Relaxed point defects in ZnSeAlAs (Pmn21)

Each is one defect in a periodic cell, named by the atoms that it adds and removes. Nearby atoms may have rearranged, and its site needn't be the most stable one. Unless it was free, the lattice is the bulk crystal's, which may come from another functional.

One interstitial As atom (Al12As13Se12Zn12, charge +3), relaxed in r2SCAN+rVV10:
49
Lattice="0 7.9793 -5.6581 0 7.9793 5.6581 11.985 0 0" pbc="T T T"
Se 6.007 7.002 -4.18
Se 9.97 7.002 -4.183
Se 1.999 7.052 -4.158
Al 2.002 4.991 -2.881
Al 5.935 4.973 -2.832
Al 10.049 4.97 -2.837
Zn 5.988 9.024 -2.784
Zn 9.987 9.02 -2.781
Zn 1.995 9.09 -2.802
As 7.994 4.945 -1.454
As 0.032 5.071 -1.472
As 3.968 5.075 -1.465
As 7.998 12.941 -1.457
Se 3.999 9.023 -1.367
Se 7.988 9.01 -1.379
Se 11.974 9.011 -1.363
As 3.894 13.009 -1.352
As 0.12 13.002 -1.345
Al 7.983 2.752 -0.254
Al 0.064 3.117 -0.084
Al 3.941 3.116 -0.082
Zn 7.98 7.032 -0.058
Zn 0.051 6.956 -0.009
Zn 3.93 6.97 -0.012
Al 0.034 10.998 0.031
Al 3.967 11.008 0.029
Al 7.99 10.979 0.033
Zn 0.022 14.949 0.068
Zn 3.974 14.95 0.067
Zn 7.987 14.877 0.058
As 2.004 3.024 1.398
As 6.003 2.987 1.375
As 9.979 2.98 1.364
As 8.01 4.735 1.387
As 2 10.96 1.426
As 5.989 11.004 1.38
As 9.995 11.002 1.375
Se 5.948 7.002 1.462
Se 10.033 6.989 1.472
Se 1.99 7.054 1.495
Al 2.004 5.01 2.785
Zn 5.917 9.091 2.813
Zn 10.077 9.093 2.816
Zn 2.008 9.082 2.904
Al 5.821 5.035 2.955
Al 10.176 5.024 2.97
Se 7.996 8.779 4.149
Se 4.017 9.005 4.347
Se 11.98 9.004 4.346

One interstitial As atom (Al12As13Se12Zn12, charge -1), loosely relaxed in r2SCAN+rVV10:
49
Lattice="0 7.9793 -5.6581 0 7.9793 5.6581 11.985 0 0" pbc="T T T"
Se 2.316 6.987 -4.226
Se 5.942 7.009 -4.145
Se 11.368 7.022 -3.925
As 9.005 7.129 -3.809
Al 1.909 5.028 -2.823
Al 5.919 5.014 -2.753
Al 9.889 5.102 -2.793
Zn 1.878 8.991 -2.806
Zn 5.882 9.036 -2.732
Zn 9.748 9.142 -2.681
As 11.974 12.914 -1.583
As 3.961 12.951 -1.544
As 7.932 12.965 -1.542
As 3.902 4.988 -1.402
As 11.909 4.954 -1.371
As 7.899 4.929 -1.333
Se 3.878 8.982 -1.292
Se 11.879 9.027 -1.279
Se 7.797 9.079 -1.15
Zn 0.379 14.888 -0.346
Zn 7.938 14.934 -0.218
Zn 4.155 14.851 -0.111
Al 3.948 2.985 -0.029
Al 7.911 2.972 0.048
Al 11.939 2.99 0.036
Zn 3.913 6.902 0.038
Zn 7.9 6.903 0.027
Zn 11.918 6.914 0.015
Al 3.926 11.061 -0.023
Al 11.919 11.074 0.012
Al 7.897 11.142 0.069
As 1.972 2.901 1.366
As 5.91 2.907 1.394
As 9.928 2.961 1.4
As 1.941 11.066 1.366
As 5.886 11.094 1.401
As 9.925 11.123 1.394
Se 1.928 7.016 1.484
Se 5.907 7.005 1.485
Se 9.915 7.044 1.47
Al 1.973 4.911 2.716
Al 5.946 4.92 2.741
Al 9.94 4.977 2.749
Zn 1.965 9.135 2.776
Zn 5.931 9.127 2.762
Zn 9.944 9.153 2.764
Se 3.964 8.965 4.239
Se 7.925 9.036 4.191
Se 11.96 9.036 4.198

One interstitial As atom (Al12As13Se12Zn12, charge -3), loosely relaxed in r2SCAN+rVV10:
49
Lattice="0 7.9793 -5.6581 0 7.9793 5.6581 11.985 0 0" pbc="T T T"
Se 5.917 7.045 -4.286
Se 1.978 6.9 -4.204
Se 9.972 6.895 -4.22
Al 5.829 4.88 -3.159
Al 1.942 4.826 -2.895
Al 9.881 4.882 -2.896
Zn 1.964 8.989 -2.886
Zn 5.994 9.14 -2.945
Zn 10.082 8.792 -2.719
As 7.733 4.962 -1.799
As 3.981 4.914 -1.594
As 11.934 4.864 -1.531
Se 4.012 8.878 -1.473
Se 7.938 8.99 -1.441
As 0.054 12.916 -1.432
As 4.036 12.927 -1.4
As 7.988 12.993 -1.42
Se 0.077 8.832 -1.312
Zn 7.691 6.918 -0.234
Al 4.011 2.998 -0.076
Zn 11.531 6.711 -0.062
Zn 4.154 6.783 -0.089
Al 3.927 10.874 -0.09
Zn 3.944 14.936 -0.072
Al 11.966 10.927 -0.037
Al 7.949 11.002 -0.047
Zn 11.966 14.881 -0.026
Zn 7.964 14.958 -0.035
Al 8.207 3.504 0.152
Al 11.955 3.151 0.257
As 9.364 5.649 0.729
As 6.036 3.085 1.291
Se 2.227 6.773 1.291
As 1.969 10.828 1.345
As 5.911 10.808 1.252
As 9.937 10.929 1.32
As 2.091 3.003 1.437
Se 5.962 7.042 1.531
As 10.027 2.735 1.643
Se 11.313 7.588 2.125
Zn 1.458 8.798 2.574
Al 2.088 4.966 2.832
Al 6.013 4.975 2.812
Al 10.019 4.902 2.851
Zn 5.965 9.091 2.962
Zn 9.946 9.241 3.059
Se 3.844 8.973 4.223
Se 7.949 9.128 4.427
Se 0.022 9.144 4.656

One interstitial As atom (Al12As13Se12Zn12, charge +2, atomic moments summing to 0.6 μB), relaxed in r2SCAN+rVV10:
49
Lattice="0 7.9793 -5.6581 0 7.9793 5.6581 11.985 0 0" pbc="T T T"
Zn 0.049 6.918 -4.601
Se 6.023 6.979 -4.214
Se 9.811 7.007 -4.038
Se 2.3 6.976 -3.844
Al 6.015 4.938 -2.879
Al 9.928 4.897 -2.787
Zn 6.011 9.022 -2.827
Al 2.072 4.832 -2.717
Zn 9.944 9.142 -2.73
Zn 2.05 9.178 -2.678
As 11.949 12.866 -1.694
As 11.98 4.951 -1.48
As 3.975 12.957 -1.536
As 7.97 12.973 -1.526
As 4.081 4.93 -1.419
As 7.954 4.953 -1.435
Se 0 9.009 -1.351
Se 4.053 8.971 -1.326
Se 7.966 8.968 -1.339
Zn 0.007 6.896 -0.055
Al 4.057 11.032 -0.063
Al 7.959 11.031 -0.072
Zn 7.954 14.871 -0.09
Al 4.076 2.947 -0.046
Al 7.967 2.987 -0.031
Al 11.984 3.006 -0.017
Zn 4.044 6.876 -0.033
Zn 7.955 6.886 -0.035
Al 0.006 11.026 0.012
Zn 4.061 14.851 -0.049
As 2.037 2.868 1.273
As 9.981 2.948 1.337
As 2.045 11.049 1.291
As 9.957 11.03 1.306
As 6.012 2.941 1.388
Se 2.016 6.971 1.352
Se 5.998 6.993 1.436
Se 9.977 7.008 1.361
As 6.006 10.975 1.352
Al 2.063 4.872 2.614
Zn 2.1 9.096 2.648
Al 5.981 4.958 2.744
Al 9.873 4.986 2.656
Zn 9.804 9.061 2.663
Zn 5.984 9.042 2.778
Se 11.91 9.077 4
Se 3.995 8.928 4.238
Se 7.965 8.955 4.259
As 1.081 6.972 4.534

One interstitial As atom (Al12As13Se12Zn12, charge -2, atomic moments summing to 0.5 μB), loosely relaxed in r2SCAN+rVV10:
49
Lattice="0 7.9793 -5.6581 0 7.9793 5.6581 11.985 0 0" pbc="T T T"
Se 5.939 7.012 -4.259
Se 1.976 6.903 -4.216
Se 9.956 6.913 -4.215
Al 5.875 4.879 -3.071
Al 1.987 4.809 -2.936
Al 9.927 4.917 -2.857
Zn 1.95 8.983 -2.873
Zn 5.963 9.108 -2.928
Zn 10.024 8.855 -2.765
As 7.803 4.958 -1.687
As 0.026 4.879 -1.555
As 3.978 4.926 -1.564
Se 3.984 8.876 -1.456
As 8 13.003 -1.487
Se 7.918 9.005 -1.447
As 0.011 12.873 -1.423
As 4.009 12.924 -1.42
Se 0.024 8.851 -1.335
Zn 7.689 6.961 -0.176
Al 3.986 3.001 -0.069
Zn 4.063 6.808 -0.069
Al 3.941 10.882 -0.089
Al 7.962 11.026 -0.072
Zn 11.908 6.758 -0.031
Al 11.968 10.909 -0.014
Zn 11.954 14.842 -0.02
Zn 3.959 14.896 -0.044
Zn 7.964 14.909 -0.031
Al 8.111 3.279 0.075
Al 11.974 3.139 0.177
As 9.567 5.863 0.598
As 5.995 3.054 1.31
As 1.986 10.799 1.338
As 5.933 10.856 1.255
As 9.934 10.97 1.329
As 2.06 2.987 1.426
Se 2.123 6.834 1.365
Se 5.922 7.018 1.51
As 10.009 2.799 1.554
Se 11.051 7.444 2.218
Al 5.986 4.96 2.808
Al 10.014 4.964 2.762
Zn 1.661 8.858 2.759
Al 2.03 4.928 2.853
Zn 5.954 9.086 2.892
Zn 9.888 9.292 3.035
Se 3.881 8.949 4.242
Se 7.908 9.082 4.411
Se 0.004 9.1 4.58

One interstitial Al atom (Al13As12Se12Zn12, charge +3), relaxed in r2SCAN+rVV10:
49
Lattice="0 7.9793 -5.6581 0 7.9793 5.6581 11.985 0 0" pbc="T T T"
Se 1.997 6.959 -4.188
Se 5.964 6.952 -4.23
Se 10.013 6.952 -4.233
Al 1.998 4.926 -2.856
Al 5.956 4.934 -2.855
Al 10.025 4.935 -2.857
Zn 5.825 8.945 -2.855
Zn 10.154 8.945 -2.859
Al 7.989 10.908 -2.878
Zn 1.995 8.992 -2.838
As 0.002 4.978 -1.452
As 3.993 4.978 -1.45
As 7.99 5.007 -1.534
As 7.991 12.95 -1.49
As 0.034 12.952 -1.463
As 3.963 12.951 -1.463
Se 0.033 8.942 -1.353
Se 3.957 8.941 -1.354
Se 7.989 8.991 -1.398
Al 7.99 3.012 -0.186
Al 0.115 2.989 -0.098
Al 3.879 2.988 -0.098
Zn 0.039 6.877 -0.003
Zn 3.958 6.877 -0.002
Al 0.025 10.99 -0.034
Al 3.97 10.988 -0.035
Zn 0.048 14.854 -0.01
Zn 3.947 14.854 -0.011
Zn 7.993 6.703 0.118
Al 7.989 11.005 0.13
Zn 7.987 14.969 0.093
As 6.002 2.999 1.349
As 9.977 3.001 1.348
As 1.996 2.958 1.411
Se 5.981 7.032 1.431
Se 10.003 7.033 1.432
As 1.997 10.955 1.365
As 5.947 10.961 1.373
As 10.031 10.962 1.372
Se 1.998 7.001 1.463
Al 1.999 4.972 2.777
Al 5.893 5.06 2.794
Al 10.089 5.061 2.795
Zn 1.995 9.055 2.818
Zn 5.96 9.068 2.837
Zn 10.019 9.069 2.838
Se 0.002 8.931 4.295
Se 3.99 8.931 4.294
Se 7.989 8.913 4.252

Se in place of one Al atom (Al11As12Se13Zn12, charge +1), relaxed in r2SCAN+rVV10:
48
Lattice="0 7.9793 -5.6581 0 7.9793 5.6581 11.985 0 0" pbc="T T T"
Se 1.974 6.966 -4.173
Se 5.985 6.999 -4.183
Se 10.008 6.974 -4.173
Al 5.996 4.934 -2.898
Al 9.953 4.923 -2.853
Al 2.035 4.917 -2.848
Zn 1.968 9.023 -2.825
Zn 10.014 9.027 -2.817
Zn 5.988 9.058 -2.821
As 4.022 4.99 -1.485
As 7.968 4.988 -1.483
As 11.979 12.913 -1.46
As 0 5.131 -1.447
Se 0.001 8.967 -1.356
Se 3.978 8.98 -1.39
Se 7.999 8.976 -1.39
As 4.006 12.98 -1.449
As 7.966 12.982 -1.442
Al 4.023 3.027 -0.075
Al 7.956 3.029 -0.069
Se 11.976 3.081 0.016
Zn 4.03 6.903 -0.042
Zn 7.957 6.901 -0.04
Al -0.001 10.986 0
Al 3.988 11.005 -0.024
Al 7.995 11.002 -0.024
Zn 11.984 14.806 0.009
Zn 3.993 14.881 0.028
Zn 7.98 14.884 0.035
Zn 0.001 6.985 0.096
As 5.988 2.993 1.38
Se 2.049 6.985 1.419
Se 5.993 7.006 1.448
Se 9.938 6.991 1.423
As 1.997 10.95 1.375
As 5.991 10.941 1.35
As 9.985 10.95 1.375
As 2.08 3.06 1.464
As 9.894 3.066 1.476
Al 5.989 4.98 2.797
Zn 2.021 9.025 2.812
Zn 9.968 9.029 2.819
Zn 5.998 9.052 2.841
Al 2.001 5.054 2.867
Al 9.972 5.06 2.872
Se 0.004 8.645 4.082
Se 3.994 8.953 4.3
Se 7.997 8.954 4.308

Se in place of one Al atom (Al11As12Se13Zn12, charge +2, atomic moments summing to 0.6 μB), relaxed in r2SCAN+rVV10:
48
Lattice="0 7.9793 -5.6581 0 7.9793 5.6581 11.985 0 0" pbc="T T T"
Se 1.986 6.965 -4.164
Se 5.989 6.99 -4.202
Se 9.995 6.965 -4.168
Al 2.062 4.914 -2.852
Al 5.995 4.94 -2.9
Al 9.927 4.915 -2.854
Zn 1.966 9.013 -2.812
Zn 5.989 9.033 -2.824
Zn 10.017 9.009 -2.813
As 4.027 5.001 -1.472
As 7.963 5 -1.472
As 11.982 12.948 -1.465
As 4.004 12.955 -1.471
As 7.975 12.954 -1.469
As 0.002 5.122 -1.45
Se 3.976 8.977 -1.397
Se 8.004 8.976 -1.399
Se 11.983 8.975 -1.357
Al 4.047 3.021 -0.097
Al 7.935 3.019 -0.097
Se 11.981 3.103 0.011
Zn 4.031 6.917 -0.031
Zn 7.957 6.917 -0.033
Al 3.995 10.993 -0.026
Al 7.985 10.992 -0.026
Al 11.983 11.003 0.008
Zn 3.997 14.854 0.01
Zn 7.98 14.854 0.011
Zn 0 6.993 0.103
Zn 0 14.801 0.068
As 2.07 3.048 1.442
As 5.991 2.978 1.39
As 9.907 3.045 1.446
Se 2.035 7.012 1.434
Se 5.994 7.008 1.45
Se 9.951 7.011 1.435
As 5.99 10.942 1.357
As 1.997 10.953 1.372
As 9.984 10.952 1.371
Al 5.99 4.976 2.783
Zn 2.032 9.048 2.828
Zn 5.988 9.049 2.836
Zn 9.95 9.048 2.828
Al 1.995 5.071 2.855
Al 9.983 5.069 2.856
Se 11.984 8.707 4.171
Se 3.991 8.939 4.306
Se 7.989 8.937 4.304

As in place of one Zn atom (Al12As13Se12Zn11, charge +3), relaxed in r2SCAN+rVV10:
48
Lattice="0 7.9793 -5.6581 0 7.9793 5.6581 11.985 0 0" pbc="T T T"
Se 2.001 6.996 -4.218
Se 5.993 7.002 -4.172
Se 9.983 6.99 -4.217
Al 2.106 5.012 -2.869
Al 5.991 4.964 -2.855
Al 9.88 5.005 -2.869
Zn 2.103 9 -2.844
Zn 9.882 8.995 -2.846
Zn 5.992 9.054 -2.815
As 0.001 4.93 -1.492
As 11.982 12.943 -1.459
As 4 13.02 -1.488
As 7.972 13.017 -1.483
As 4.017 4.977 -1.428
As 7.967 4.975 -1.429
Se 0.003 8.946 -1.355
Se 4.002 8.993 -1.336
Se 7.983 8.989 -1.337
Zn 4.099 6.918 -0.063
Zn 7.887 6.917 -0.061
Al 4.015 2.986 -0.026
Al 7.965 2.987 -0.027
As 11.981 6.9 0.009
Al 7.984 11.048 -0.031
Al 4.003 11.054 -0.032
Zn 4.031 14.892 0.014
Zn 7.955 14.897 0.013
Zn 11.984 14.861 0.012
Al 11.982 2.933 0.072
Al 11.983 11.065 0.082
As 2.01 2.948 1.379
As 9.967 2.944 1.38
As 5.99 2.962 1.37
Se 1.981 6.981 1.449
As 2.01 10.995 1.399
As 5.991 11.001 1.355
As 9.974 10.987 1.4
Se 5.992 7.011 1.489
Se 9.995 6.97 1.458
Al 1.988 4.861 2.843
Al 5.99 4.939 2.77
Al 9.986 4.855 2.849
Zn 5.985 9.092 2.816
Zn 1.998 9.131 2.885
Zn 9.983 9.126 2.888
Se 3.997 8.944 4.274
Se 7.981 8.948 4.27
Se 11.984 8.954 4.293

Zn in place of one Se atom (Al12As12Se11Zn13, charge +4), relaxed in r2SCAN+rVV10:
48
Lattice="0 7.9793 -5.6581 0 7.9793 5.6581 11.985 0 0" pbc="T T T"
Se 1.997 7.001 -4.165
Se 9.962 6.974 -4.187
Se 5.994 7.058 -4.122
Zn 9.476 9.124 -3.078
Zn 2.539 9.155 -3.089
Al 5.996 4.966 -2.877
Zn 11.961 6.918 -2.862
Al 9.851 4.839 -2.804
Al 2.135 4.864 -2.803
Zn 5.996 9.113 -2.746
As 0.001 4.95 -1.478
As 0.002 12.972 -1.53
As 4.062 5.031 -1.429
As 7.929 5.016 -1.424
As 4.023 12.992 -1.438
As 7.958 12.983 -1.439
Se 4.024 8.971 -1.273
Se 7.967 8.953 -1.275
Zn 0.001 14.912 -0.146
Zn 4.232 14.938 -0.116
Zn 7.757 14.933 -0.118
Al 7.93 3.049 -0.021
Al 4.05 3.064 -0.029
Al 7.949 11.039 -0.018
Al 4.037 11.053 -0.013
Al 11.982 2.915 0.083
Zn 4.032 6.889 0.051
Zn 7.95 6.877 0.054
Al 0.003 11.41 0.253
Zn 0.002 6.515 0.363
As 2.024 3.098 1.346
As 5.987 2.994 1.413
As 9.96 3.078 1.355
As 2.04 10.933 1.372
As 9.948 10.91 1.365
As 5.994 10.981 1.388
Se 2.028 7.036 1.49
Se 5.99 7.028 1.5
Se 9.955 7.013 1.488
Al 2.063 5.012 2.847
Al 5.99 4.983 2.791
Zn 5.989 9.085 2.837
Al 9.922 4.996 2.853
Zn 9.967 9.043 2.874
Zn 2.017 9.068 2.882
Se 3.999 9.013 4.304
Se 7.984 9.007 4.298
Se 11.983 9.002 4.277

Zn in place of one Se atom (Al12As12Se11Zn13, charge -2), loosely relaxed in r2SCAN+rVV10:
48
Lattice="0 7.9793 -5.6581 0 7.9793 5.6581 11.985 0 0" pbc="T T T"
Se 5.999 6.992 -4.242
Se 1.972 7.079 -4.076
Se 10.018 7.079 -4.071
Al 1.951 4.924 -2.945
Al 10.024 4.926 -2.937
Zn 6.01 9.063 -2.894
Al 5.996 4.988 -2.848
Zn 1.928 9.697 -2.257
Zn 10.1 9.649 -2.2
As 11.982 4.781 -1.5
As 3.965 4.979 -1.528
As 8.02 4.977 -1.511
As 0 13.083 -1.516
Zn 0.074 8.513 -1.396
As 3.982 12.944 -1.45
As 7.998 12.941 -1.444
Se 4.12 8.964 -1.345
Se 7.885 8.972 -1.33
Al 11.956 10.842 -0.566
Al 3.995 3.036 -0.065
Al 8.007 3.023 -0.053
Al 11.981 2.91 -0.013
Zn 11.954 6.67 -0.041
Zn 3.956 6.876 -0.033
Zn 8.004 6.875 -0.02
Al 3.994 10.976 0.022
Al 7.972 10.983 0.033
Zn 0.002 14.842 0.12
Zn 3.876 14.847 0.052
Zn 8.117 14.848 0.051
As 1.879 10.952 1.225
As 10.077 10.955 1.243
As 2.027 3.004 1.337
As 5.997 3.018 1.329
As 9.969 2.963 1.368
Se 1.999 6.988 1.438
Se 9.967 6.969 1.449
As 5.981 10.979 1.422
Se 5.979 6.971 1.457
Al 1.998 4.983 2.765
Al 5.992 4.955 2.832
Al 9.983 4.959 2.776
Zn 1.958 9.103 2.764
Zn 10.024 9.092 2.764
Zn 5.983 9.033 2.854
Se 3.958 8.944 4.286
Se 8.017 8.941 4.282
Se 11.983 8.875 4.29

Zn in place of one Se atom (Al12As12Se11Zn13, charge -4), loosely relaxed in r2SCAN+rVV10:
48
Lattice="0 7.9793 -5.6581 0 7.9793 5.6581 11.985 0 0" pbc="T T T"
Se 5.988 6.958 -4.257
Se 2.01 6.993 -4.234
Se 9.956 7.007 -4.246
Al 1.938 4.931 -2.943
Al 5.997 4.954 -2.867
Al 10.056 4.951 -2.944
Zn 5.993 9.017 -2.817
Zn 1.644 9.546 -2.381
Zn 10.333 9.554 -2.401
Zn 11.966 7.874 -1.941
As 3.981 4.972 -1.519
As 8.015 4.99 -1.52
As 0.01 5.199 -1.461
As 3.993 12.841 -1.503
As 7.987 12.854 -1.502
Se 4.014 8.919 -1.384
Se 7.976 8.967 -1.392
As 11.976 12.802 -1.413
Al 0.001 10.244 -0.494
Al 0.005 3.108 -0.178
Al 3.982 3.022 -0.059
Al 8.003 3.037 -0.058
Zn 3.962 6.868 -0.021
Zn 8.028 6.904 -0.041
Al 3.956 10.915 0.016
Al 8.028 10.942 0.027
Zn 3.915 14.736 -0.021
Zn 8.05 14.762 -0.037
Zn 11.975 14.77 -0.045
Zn 0.023 7.801 0.43
As 5.992 2.946 1.32
As 1.982 2.98 1.275
As 10.003 2.999 1.271
As 1.899 10.936 1.292
As 10.088 10.959 1.294
As 5.988 10.948 1.376
Se 5.999 6.939 1.457
Se 2.097 6.953 1.582
Se 9.901 6.969 1.565
Al 1.933 4.876 2.804
Al 5.993 4.88 2.789
Al 10.043 4.896 2.8
Zn 5.987 9.027 2.825
Zn 2.028 9.111 2.834
Zn 9.963 9.124 2.823
Se -0.001 8.925 4.28
Se 4.023 8.915 4.318
Se 7.962 8.938 4.304

Zn in place of one Se atom (Al12As12Se11Zn13, charge +3, atomic moments summing to 0.5 μB), relaxed in r2SCAN+rVV10:
48
Lattice="0 7.9793 -5.6581 0 7.9793 5.6581 11.985 0 0" pbc="T T T"
Se 1.972 6.964 -4.183
Se 10.002 6.952 -4.188
Se 5.993 7.017 -4.143
Zn 2.302 9.097 -2.991
Zn 9.692 9.09 -2.988
Al 5.993 4.941 -2.865
Al 2.091 4.883 -2.843
Al 9.889 4.873 -2.844
Zn 5.991 9.08 -2.794
Zn 11.972 7.464 -2.461
As 11.98 4.976 -1.54
As 0.002 12.997 -1.524
As 4.029 4.996 -1.441
As 7.955 4.987 -1.438
As 4.013 12.99 -1.448
As 7.975 12.986 -1.448
Se 4.001 8.959 -1.32
Se 7.983 8.952 -1.324
Zn 11.98 14.907 -0.072
Al 0.002 2.999 0.026
Al 4.032 3.028 -0.02
Al 7.954 3.02 -0.016
Zn 4.034 6.885 0.019
Zn 7.956 6.881 0.016
Al 4.025 11.03 -0.035
Al 7.959 11.023 -0.038
Zn 4.12 14.91 -0.041
Zn 7.863 14.908 -0.045
Zn 11.984 6.635 0.228
Al -0.001 11.385 0.22
As 5.992 2.992 1.402
As 9.986 3.046 1.359
As 2.003 3.054 1.358
As 2.032 10.911 1.362
As 9.951 10.903 1.359
As 5.992 10.963 1.369
Se 2.021 7.011 1.459
Se 5.995 7.016 1.48
Se 9.965 7.007 1.462
Al 2.047 4.988 2.829
Al 5.994 4.98 2.796
Al 9.942 4.982 2.828
Zn 5.992 9.069 2.838
Zn 2.003 9.036 2.872
Zn 9.984 9.033 2.873
Se 0.001 8.998 4.297
Se 3.995 8.977 4.303
Se 7.99 8.974 4.301

Zn in place of one Se atom (Al12As12Se11Zn13, charge -1, atomic moments summing to 0.5 μB), relaxed in r2SCAN+rVV10:
48
Lattice="0 7.9793 -5.6581 0 7.9793 5.6581 11.985 0 0" pbc="T T T"
Se 2.042 6.921 -4.259
Se 6.029 6.979 -4.226
Se 10.035 7.158 -4.031
Al 1.928 4.848 -2.971
Al 5.973 4.96 -2.854
Zn 6.085 9.047 -2.866
Al 9.967 5.048 -2.848
Zn 2.105 8.963 -2.84
Zn 10.222 9.819 -2.163
As 3.933 4.931 -1.545
As 11.98 4.897 -1.49
As 7.967 5.012 -1.452
As 4.013 12.898 -1.476
As 11.96 13.083 -1.482
Se 4.12 8.904 -1.392
As 8.009 12.985 -1.445
Zn 0.3 8.758 -1.314
Se 8.012 9.012 -1.33
Al 11.656 11.007 -0.252
Al 0.016 2.982 -0.019
Al 3.986 3.015 -0.046
Al 8.007 3.029 -0.025
Zn 0.048 6.793 -0.017
Zn 3.958 6.831 -0.049
Zn 7.969 6.923 0.016
Al 3.926 10.929 -0.045
Al 7.9 11.025 0.025
Zn 4.025 14.821 -0.041
Zn 8.132 14.878 0.076
Zn 11.921 14.903 0.08
As 1.803 10.851 1.174
As 6.001 2.989 1.341
As 2.015 2.94 1.371
As 10.002 3.025 1.377
Se 9.983 7.042 1.427
As 5.898 10.958 1.394
As 9.885 11.046 1.421
Se 2.03 6.911 1.483
Se 5.953 6.971 1.46
Al 1.996 4.898 2.828
Al 6.015 4.94 2.809
Al 9.987 5.033 2.763
Zn 1.951 9.032 2.768
Zn 5.971 9.035 2.848
Zn 9.983 9.091 2.821
Se 3.954 8.942 4.278
Se 11.972 8.941 4.29
Se 7.987 8.955 4.305

Zn in place of one Se atom (Al12As12Se11Zn13, charge -3, atomic moments summing to 0.4 μB), loosely relaxed in r2SCAN+rVV10:
48
Lattice="0 7.9793 -5.6581 0 7.9793 5.6581 11.985 0 0" pbc="T T T"
Se 2.057 6.939 -4.35
Se 6.013 6.968 -4.242
Se 9.999 7.069 -4.219
Al 1.92 4.924 -2.97
Al 5.985 4.95 -2.874
Al 10.061 5.003 -2.93
Zn 5.984 9.035 -2.813
Zn 1.815 9.068 -2.829
Zn 10.312 9.474 -2.473
Zn 0.075 8.044 -1.67
As 3.957 4.965 -1.539
As 8.011 4.997 -1.527
As 0.019 5.301 -1.468
As 4.015 12.836 -1.504
As 7.986 12.886 -1.477
Se 3.99 8.916 -1.404
Se 7.966 8.98 -1.392
As 11.964 12.738 -1.418
Al 11.82 10.292 -0.385
Al 0.007 3.181 -0.171
Al 3.994 3.034 -0.058
Al 7.999 3.044 -0.062
Zn 4.021 14.759 -0.075
Zn 11.96 14.754 -0.083
Zn 3.951 6.861 -0.038
Zn 8.022 6.913 -0.047
Al 3.941 10.913 0.001
Al 7.982 10.955 0.019
Zn 8.075 14.8 -0.01
Zn 0.022 7.819 0.649
As 1.986 2.97 1.279
As 5.999 2.959 1.324
As 10.005 3.007 1.27
As 1.867 10.906 1.257
As 10.022 10.976 1.332
Se 5.991 6.944 1.438
As 5.957 10.941 1.373
Se 2.112 6.92 1.621
Se 9.867 6.982 1.613
Al 1.95 4.84 2.84
Al 6.005 4.896 2.782
Al 10.02 4.888 2.809
Zn 5.985 9.021 2.812
Zn 2.03 9.104 2.835
Zn 9.948 9.137 2.866
Se 4.023 8.937 4.308
Se 7.946 8.945 4.313
Se 0.004 8.964 4.29

Zn in place of one As atom (Al12As11Se12Zn13, charge +1), relaxed in r2SCAN+rVV10:
48
Lattice="0 7.9793 -5.6581 0 7.9793 5.6581 11.985 0 0" pbc="T T T"
Se 1.819 6.824 -4.388
Se 5.915 7.003 -4.161
Se 9.854 7.117 -4.128
Al 1.988 4.89 -2.886
Al 10.025 5.017 -2.89
Zn 1.986 8.857 -2.926
Al 6 4.95 -2.838
Zn 5.944 9.065 -2.81
Zn 9.983 9.194 -2.758
As 0.013 4.987 -1.478
As 3.973 4.977 -1.477
As 8.028 5.004 -1.485
Se 0.046 8.813 -1.387
Se 3.944 8.859 -1.352
Se 7.96 9.028 -1.371
As 4.059 12.868 -1.391
Zn 11.878 12.929 -1.39
As 7.863 13.088 -1.427
Al 4.027 2.989 -0.066
Zn 7.939 6.938 -0.061
Al 0.347 10.803 -0.108
Al 8.044 11.079 -0.065
Zn 11.619 15.068 -0.101
Al 11.981 3.086 0.019
Al 4.123 10.888 0.01
Zn 3.955 14.822 0.008
Zn 7.888 14.998 0.025
Al 8.05 3.115 0.054
Zn 0.03 6.807 0.083
Zn 3.915 6.813 0.088
As 10.175 11.164 1.137
As 2.028 2.831 1.326
As 6.001 2.987 1.36
Se 9.938 7.172 1.391
As 2.159 10.83 1.442
As 6.109 10.949 1.401
As 10.061 3.205 1.535
Se 5.971 7.008 1.457
Se 1.913 6.758 1.678
Zn 10.025 9.262 2.698
Al 5.953 4.962 2.763
Al 9.821 5.314 2.882
Zn 2.047 8.903 2.889
Zn 6.084 9.052 2.873
Al 2.082 4.587 2.964
Se 11.948 9.078 4.242
Se 4.061 8.898 4.303
Se 8.111 9.079 4.313

Zn in place of one As atom (Al12As11Se12Zn13, charge +3), relaxed in r2SCAN+rVV10:
48
Lattice="0 7.9793 -5.6581 0 7.9793 5.6581 11.985 0 0" pbc="T T T"
Se 2.044 6.976 -4.197
Se 5.991 6.997 -4.197
Se 9.938 6.974 -4.194
Al 5.994 4.96 -2.858
Al 2.009 4.959 -2.82
Al 9.979 4.955 -2.822
Zn 2.044 9.041 -2.794
Zn 5.985 9.046 -2.843
Zn 9.931 9.037 -2.789
As 0.001 4.977 -1.492
As 4.002 4.99 -1.462
As 7.986 4.986 -1.461
Se 4.007 8.936 -1.366
Se 7.965 8.936 -1.367
Se 11.981 8.891 -1.393
Zn 0.02 12.927 -1.361
As 4.016 12.984 -1.405
As 7.972 12.985 -1.412
Al 11.984 3.05 -0.055
Al 4.043 10.959 -0.053
Al 7.946 10.96 -0.057
Al 4.026 3.038 -0.025
Al 7.963 3.034 -0.024
Zn 0.004 6.821 0.002
Zn 4.037 6.889 -0.007
Zn 7.947 6.886 -0.008
Zn 4.037 14.942 -0.013
Zn 7.944 14.938 -0.011
Al 0.001 10.566 0.274
Zn 11.983 15.315 0.314
As 1.973 2.94 1.361
As 10.012 2.934 1.365
As 5.993 2.994 1.391
As 2.058 11.003 1.357
As 5.996 10.978 1.367
As 9.929 10.996 1.357
Se 1.984 7.024 1.464
Se 5.993 7.008 1.482
Se 10.008 7.017 1.464
Al 2.34 4.959 2.571
Al 9.66 4.955 2.578
Al 5.992 4.97 2.789
Zn 2.062 9.075 2.85
Zn 5.997 9.079 2.82
Zn 9.927 9.069 2.851
Se 0.004 8.983 4.236
Se 4.014 8.989 4.293
Se 7.977 8.985 4.296
